Relaxed structures from a DFT study of these cases:
- Ti (P63/mmc)
- pseudomorphic Ti on Hf(0001)

They can include metastable forms and reference structures, such as a clean host or a free molecule. Learned potentials proposed many of the starting structures, and made any amorphous part.

Whole layers (Hf8Ti, net moment 2.1 μB), relaxed in r2SCAN+rVV10 with the first 2 atoms held:
9
Lattice="3.1861 0 0 1.5931 2.7592 0 0 0 39.6" pbc="T T F"
Hf 0 0 2
Hf 3.186 1.839 4.513
Hf 0 0 7.075
Hf 3.186 1.84 9.573
Hf 0 0 12.088
Hf 3.186 1.84 14.612
Hf 0 0 17.094
Hf 3.186 1.84 19.686
Ti 0 0 21.932

Whole layers (Hf8Ti, net moment 2.2 μB), relaxed in r2SCAN+rVV10 with the first 2 atoms held:
9
Lattice="3.1861 0 0 1.5931 2.7592 0 0 0 39.6" pbc="T T F"
Hf 0 0 2
Hf 3.186 1.839 4.513
Hf 0 0 7.076
Hf 3.186 1.839 9.572
Hf 0 0 12.093
Hf 3.186 1.839 14.606
Hf 0 0 17.108
Hf 3.186 1.839 19.702
Ti 1.593 0.92 21.968

Whole layers (Hf8Ti, net moment 0.8 μB), relaxed in PBEsol with the first 2 atoms held:
9
Lattice="3.1596 0 0 1.5798 2.7363 0 0 0 39.2705" pbc="T T F"
Hf 0 0 1.983
Hf 3.16 1.824 4.475
Hf 0 0 7.014
Hf 3.16 1.824 9.503
Hf 0 0 12.004
Hf 3.16 1.824 14.509
Hf 0 0 16.984
Hf 3.16 1.824 19.558
Ti 0 0 21.761

Whole layers (Hf8Ti, net moment 0.7 μB), relaxed in rev-vdW-DF2 with the first 2 atoms held:
9
Lattice="3.1784 0 0 1.5892 2.7526 0 0 0 39.5042" pbc="T T F"
Hf 0 0 1.995
Hf 3.178 1.835 4.502
Hf 0 0 7.056
Hf 3.178 1.835 9.56
Hf 0 0 12.076
Hf 3.178 1.835 14.596
Hf 0 0 17.086
Hf 3.178 1.835 19.677
Ti 0 0 21.891

Whole layers (Hf8Ti, net moment 1.6 μB), relaxed in RPBE with the first 2 atoms held:
9
Lattice="3.2338 0 0 1.6169 2.8005 0 0 0 40.1928" pbc="T T F"
Hf 0 0 2.03
Hf 3.234 1.867 4.58
Hf 0 0 7.181
Hf 3.234 1.867 9.723
Hf 0 0 12.284
Hf 3.234 1.867 14.849
Hf 0 0 17.375
Hf 3.234 1.867 20.012
Ti 0 0 22.273

Whole layers (Hf8Ti2, net moment 1.9 μB), relaxed in r2SCAN+rVV10 with the first 2 atoms held:
10
Lattice="3.1861 0 0 1.5931 2.7592 0 0 0 39.6" pbc="T T F"
Hf 0 0 2
Hf 3.186 1.839 4.513
Hf 0 0 7.075
Hf 3.185 1.839 9.572
Hf 4.778 2.759 12.092
Hf 3.184 1.839 14.602
Hf 4.776 2.758 17.125
Hf 3.182 1.838 19.616
Ti 4.776 2.759 22.08
Ti 1.59 0.919 24.199

Whole layers (Hf8Ti2, net moment 2.1 μB), relaxed in r2SCAN+rVV10 with the first 2 atoms held:
10
Lattice="3.1861 0 0 1.5931 2.7592 0 0 0 39.6" pbc="T T F"
Hf 0 0 2
Hf 3.186 1.839 4.513
Hf 0 0 7.076
Hf 3.186 1.84 9.573
Hf 1.593 2.759 12.093
Hf 3.186 1.839 14.601
Hf 1.593 2.758 17.124
Hf 3.186 1.838 19.613
Ti 1.593 2.758 22.016
Ti 3.186 1.838 24.091

Whole layers (Hf8Ti2, net moment 0.4 μB), relaxed in PBEsol with the first 2 atoms held:
10
Lattice="3.1596 0 0 1.5798 2.7363 0 0 0 39.2705" pbc="T T F"
Hf 0 0 1.983
Hf 3.16 1.824 4.475
Hf 0 0 7.013
Hf 3.16 1.824 9.503
Hf 0 0 12.003
Hf 3.16 1.824 14.502
Hf 0 0 17.002
Hf 3.16 1.824 19.484
Ti 1.58 2.736 21.869
Ti 3.16 1.824 23.889

Whole layers (Hf8Ti2, net moment 0.2 μB), relaxed in rev-vdW-DF2 with the first 2 atoms held:
10
Lattice="3.1784 0 0 1.5892 2.7526 0 0 0 39.5042" pbc="T T F"
Hf 0 0 1.995
Hf 3.178 1.835 4.502
Hf 0 0 7.055
Hf 3.178 1.836 9.559
Hf 3.178 0.001 12.074
Hf 3.178 1.836 14.588
Hf 3.178 0.002 17.103
Hf 3.178 1.837 19.601
Ti 3.178 0.001 21.999
Ti 3.178 1.837 24.026

Whole layers (Hf8Ti2, net moment 1.5 μB), relaxed in RPBE with the first 2 atoms held:
10
Lattice="3.2338 0 0 1.6169 2.8005 0 0 0 40.1928" pbc="T T F"
Hf 0 0 2.03
Hf 3.234 1.867 4.58
Hf 0 0 7.182
Hf 3.234 1.867 9.722
Hf 0 0 12.287
Hf 3.234 1.867 14.838
Hf 1.617 2.8 17.404
Hf 3.234 1.866 19.936
Ti 1.617 2.799 22.378
Ti 3.234 1.866 24.461

Whole layers (Hf8Ti3, net moment 2.2 μB), relaxed in r2SCAN+rVV10 with the first 2 atoms held:
11
Lattice="3.1861 0 0 1.5931 2.7592 0 0 0 39.6" pbc="T T F"
Hf 0 0 2
Hf 3.186 1.839 4.513
Hf 0.001 0 7.075
Hf 3.187 1.84 9.573
Hf 0.002 0.001 12.092
Hf 3.189 1.841 14.605
Hf 0.003 0.001 17.111
Hf 3.19 1.841 19.644
Ti 0.004 0.001 21.961
Ti 3.191 1.841 24.164
Ti 0.005 0.002 26.229

Whole layers (Hf8Ti3, net moment 2 μB), relaxed in r2SCAN+rVV10 with the first 2 atoms held:
11
Lattice="3.1861 0 0 1.5931 2.7592 0 0 0 39.6" pbc="T T F"
Hf 0 0 2
Hf 3.186 1.839 4.513
Hf 0 0 7.076
Hf 3.186 1.84 9.572
Hf 3.186 0 12.093
Hf 3.186 1.84 14.602
Hf 0 0 17.114
Hf 3.186 1.839 19.638
Ti 1.593 2.758 21.968
Ti 3.186 1.838 24.235
Ti 1.593 0.918 26.357

Whole layers (Hf8Ti3, net moment 0.6 μB), relaxed in PBEsol with the first 2 atoms held:
11
Lattice="3.1596 0 0 1.5798 2.7363 0 0 0 39.2705" pbc="T T F"
Hf 0 0 1.983
Hf 3.16 1.824 4.475
Hf 0 0 7.014
Hf 3.159 1.824 9.503
Hf 3.159 0 12.003
Hf 3.159 1.824 14.504
Hf 4.739 2.736 16.995
Hf 3.159 1.824 19.51
Ti 4.739 2.736 21.812
Ti 3.159 1.824 23.997
Ti 3.159 0 26.017

Whole layers (Hf8Ti3, net moment 0.4 μB), relaxed in rev-vdW-DF2 with the first 2 atoms held:
11
Lattice="3.1784 0 0 1.5892 2.7526 0 0 0 39.5042" pbc="T T F"
Hf 0 0 1.995
Hf 3.178 1.835 4.502
Hf 0 0 7.056
Hf 3.179 1.835 9.56
Hf 0 0 12.076
Hf 3.179 1.835 14.591
Hf 0 0 17.097
Hf 3.178 1.835 19.629
Ti 0 0 21.941
Ti 3.178 1.835 24.136
Ti 0 0 26.161

Whole layers (Hf8Ti3, net moment 1.6 μB), relaxed in RPBE with the first 2 atoms held:
11
Lattice="3.2338 0 0 1.6169 2.8005 0 0 0 40.1928" pbc="T T F"
Hf 0 0 2.03
Hf 3.234 1.867 4.58
Hf 0 0 7.182
Hf 3.233 1.867 9.723
Hf 3.233 0 12.286
Hf 3.233 1.867 14.843
Hf 3.233 0 17.391
Hf 3.232 1.867 19.967
Ti 3.232 0 22.321
Ti 3.232 1.867 24.564
Ti 3.232 0 26.644

Whole layers (Hf8Ti, net moment 1.6 μB), relaxed in r2SCAN+rVV10 with the first 2 atoms held:
9
Lattice="3.1861 0 0 1.5931 2.7592 0 0 0 39.6" pbc="T T F"
Hf 0 0 2
Hf 3.186 1.839 4.513
Hf 4.779 2.759 7.074
Hf 3.185 1.839 9.572
Hf 4.777 2.758 12.089
Hf 3.183 1.838 14.603
Hf 4.775 2.757 17.102
Ti 3.182 1.837 19.498
Hf 4.775 2.757 21.714

Whole layers (Hf8Ti, net moment 1.8 μB), relaxed in r2SCAN+rVV10 with the first 2 atoms held:
9
Lattice="3.1861 0 0 1.5931 2.7592 0 0 0 39.6" pbc="T T F"
Hf 0 0 2
Hf 3.186 1.839 4.513
Hf 0 0 7.076
Hf 3.186 1.839 9.571
Hf 0 0 12.095
Hf 3.186 1.839 14.6
Hf 0 0 17.113
Ti 3.186 1.839 19.543
Hf 1.593 0.92 21.788

Whole layers (Hf8Ti), relaxed in PBEsol with the first 2 atoms held:
9
Lattice="3.1596 0 0 1.5798 2.7363 0 0 0 39.2705" pbc="T T F"
Hf 0 0 1.983
Hf 3.16 1.824 4.475
Hf 0 0 7.014
Hf 3.16 1.824 9.503
Hf 0 0 12.003
Hf 3.16 1.824 14.501
Hf 0 0 16.988
Ti 3.16 1.824 19.37
Hf 0 0 21.551

Whole layers (Hf8Ti), relaxed in rev-vdW-DF2 with the first 2 atoms held:
9
Lattice="3.1784 0 0 1.5892 2.7526 0 0 0 39.5042" pbc="T T F"
Hf 0 0 1.995
Hf 3.178 1.835 4.502
Hf 0 0 7.056
Hf 3.178 1.835 9.56
Hf 0 0 12.075
Hf 3.179 1.835 14.588
Hf 0 0 17.09
Ti 3.179 1.835 19.485
Hf 0 0 21.677

Whole layers (Hf8Ti, net moment 0.5 μB), relaxed in RPBE with the first 2 atoms held:
9
Lattice="3.2338 0 0 1.6169 2.8005 0 0 0 40.1928" pbc="T T F"
Hf 0 0 2.03
Hf 3.234 1.867 4.58
Hf 0.001 0 7.182
Hf 3.235 1.868 9.723
Hf 0.002 0.001 12.284
Hf 3.236 1.868 14.842
Hf 0.003 0.002 17.381
Ti 3.237 1.869 19.825
Hf 0.003 0.002 22.051
